Relaxed surfaces of La4Ru2I (R-3m)

Miller indices refer to the conventional cell with roughly a = 4.2 Å, c = 44.1 Å. A slab's termination, or an adsorbate's site, needn't be the most stable one. Unless it was free, the lattice is the bulk crystal's, which may come from another functional.

A (0001) slab (1 I, 4 La and 2 Ru atoms), relaxed in RPBE:
7
Lattice="4.1768 0 0 -2.0884 3.6173 0 0 0 26.8397" pbc="T T F"
La 0 0 7.653
Ru 0 2.412 9.082
La 2.088 1.206 10.707
I 0 0 13.42
La 0 2.412 16.133
Ru 2.088 1.206 17.757
La 0 0 19.187

A (0001) slab with H added as an adsorbate (1 H, 3 I, 12 La and 6 Ru atoms), relaxed in RPBE with the first 12 atoms held:
22
Lattice="0 7.2345 0 -6.2653 3.6173 0 0 0 26.8397" pbc="T T F"
La 0 0 6.403
La -2.088 3.617 6.403
La -4.177 7.235 6.403
Ru -4.177 2.412 7.832
Ru 0 2.412 7.832
Ru -2.088 6.029 7.832
La -2.088 1.206 9.457
La -4.177 4.823 9.457
La 0 4.823 9.457
I 0 0 12.17
I -2.088 3.617 12.17
I -4.177 7.235 12.17
La -4.157 2.4 14.85
La -0.02 2.4 14.85
La -2.088 6.052 14.85
Ru -2.088 1.206 16.544
Ru -4.177 4.823 16.453
Ru 0 4.823 16.453
La -6.179 3.568 17.925
La -2.088 3.716 17.925
La -4.263 7.185 17.925
H -2.088 1.206 18.311

A (0001) slab with H added as an adsorbate (1 H, 3 I, 12 La and 6 Ru atoms), relaxed in RPBE with the first 12 atoms held:
22
Lattice="0 7.2345 0 -6.2653 3.6173 0 0 0 26.8397" pbc="T T F"
La 0 0 6.403
La -2.088 3.617 6.403
La -4.177 7.235 6.403
Ru -4.177 2.412 7.832
Ru 0 2.412 7.832
Ru -2.088 6.029 7.832
La -2.088 1.206 9.457
La -4.177 4.823 9.457
La 0 4.823 9.457
I 0 0 12.17
I -2.088 3.617 12.17
I -4.177 7.235 12.17
La 0 2.416 14.863
La -2.086 6.028 14.905
La -4.181 9.644 14.863
Ru -2.086 1.232 16.482
Ru -4.199 4.807 16.482
Ru -6.239 8.425 16.488
La -2.091 3.778 17.973
La -4.033 7.151 17.978
La -0.14 7.156 17.973
H -2.089 6.029 19.164

A (0001) slab with CH3 added as an adsorbate (1 C, 3 H, 3 I, 12 La and 6 Ru atoms), relaxed in RPBE with the first 12 atoms held:
25
Lattice="0 7.2345 0 -6.2653 3.6173 0 0 0 26.8397" pbc="T T F"
La 0 0 6.403
La -2.088 3.617 6.403
La -4.177 7.235 6.403
Ru -4.177 2.412 7.832
Ru 0 2.412 7.832
Ru -2.088 6.029 7.832
La -2.088 1.206 9.457
La -4.177 4.823 9.457
La 0 4.823 9.457
I 0 0 12.17
I -2.088 3.617 12.17
I -4.177 7.235 12.17
La -4.178 2.413 14.876
La -0.001 2.416 14.876
La -2.089 6.032 14.884
Ru -2.087 1.212 16.471
Ru -4.18 4.82 16.487
Ru -6.261 8.438 16.483
La -2.09 3.801 17.979
La -4.02 7.147 17.978
La -0.158 7.148 17.979
C -2.089 6.04 19.948
H -2.966 5.533 20.408
H -1.211 5.536 20.41
H -2.091 7.055 20.403

A (0001) slab with CH3 added as an adsorbate (1 C, 3 H, 3 I, 12 La and 6 Ru atoms), relaxed in RPBE with the first 12 atoms held:
25
Lattice="0 7.2345 0 -6.2653 3.6173 0 0 0 26.8397" pbc="T T F"
La 0 0 6.403
La -2.088 3.617 6.403
La -4.177 7.235 6.403
Ru -4.177 2.412 7.832
Ru 0 2.412 7.832
Ru -2.088 6.029 7.832
La -2.088 1.206 9.457
La -4.177 4.823 9.457
La 0 4.823 9.457
I 0 0 12.17
I -2.088 3.617 12.17
I -4.177 7.235 12.17
La -0.006 2.323 14.885
La -4.116 2.442 14.883
La -2.162 6.06 14.884
Ru -0.003 4.818 16.17
Ru -4.183 4.816 16.603
Ru -2.091 8.432 16.605
La -1.947 3.686 17.971
La -0.009 7.057 17.964
La -4.332 7.305 17.969
C -0.021 4.776 19.999
H -0.063 3.763 20.455
H -0.883 5.312 20.454
H -5.397 8.864 20.473

A (0001) slab with N added as an adsorbate (3 I, 12 La, 1 N and 6 Ru atoms), relaxed in RPBE with the first 12 atoms held:
22
Lattice="0 7.2345 0 -6.2653 3.6173 0 0 0 26.8397" pbc="T T F"
La 0 0 6.403
La -2.088 3.617 6.403
La -4.177 7.235 6.403
Ru -4.177 2.412 7.832
Ru 0 2.412 7.832
Ru -2.088 6.029 7.832
La -2.088 1.206 9.457
La -4.177 4.823 9.457
La 0 4.823 9.457
I 0 0 12.17
I -2.088 3.617 12.17
I -4.177 7.235 12.17
La 0 2.403 14.883
La -2.086 6.023 14.885
La -4.18 9.64 14.885
Ru 0 4.834 16.118
Ru -2.084 1.22 16.573
Ru -4.182 4.838 16.573
La -2.032 3.657 18.055
La 0 7.179 18.06
La -4.233 7.275 18.055
N 0 4.833 18.267

A (0001) slab with N added as an adsorbate (3 I, 12 La, 1 N and 6 Ru atoms), relaxed in RPBE with the first 12 atoms held:
22
Lattice="0 7.2345 0 -6.2653 3.6173 0 0 0 26.8397" pbc="T T F"
La 0 0 6.403
La -2.088 3.617 6.403
La -4.177 7.235 6.403
Ru -4.177 2.412 7.832
Ru 0 2.412 7.832
Ru -2.088 6.029 7.832
La -2.088 1.206 9.457
La -4.177 4.823 9.457
La 0 4.823 9.457
I 0 0 12.17
I -2.088 3.617 12.17
I -4.177 7.235 12.17
La -2.018 6.058 14.818
La -0.015 2.409 14.902
La -4.18 9.616 14.895
Ru -1.557 0.967 16.342
Ru -6.193 9.003 16.333
Ru -4.68 4.532 16.439
La -4.081 6.959 17.942
La -2.267 3.816 17.952
La -0.432 6.968 18.697
N -2.341 5.863 18.98

A (0001) slab (3 I, 12 La and 6 Ru atoms), relaxed in RPBE with the first 12 atoms held:
21
Lattice="0 7.2345 0 -6.2653 3.6173 0 0 0 26.8397" pbc="T T F"
La 0 0 6.403
La -2.088 3.617 6.403
La -4.177 7.235 6.403
Ru -4.177 2.412 7.832
Ru 0 2.412 7.832
Ru -2.088 6.029 7.832
La -2.088 1.206 9.457
La -4.177 4.823 9.457
La 0 4.823 9.457
I 0 0 12.17
I -2.088 3.617 12.17
I -4.177 7.235 12.17
La -0.003 2.412 14.88
La -2.093 6.026 14.88
La -4.178 9.643 14.88
Ru -4.178 4.822 16.509
Ru -0.003 4.82 16.508
Ru -2.092 8.439 16.508
La -2.091 3.616 17.933
La -4.179 7.232 17.933
La -0.003 7.232 17.931
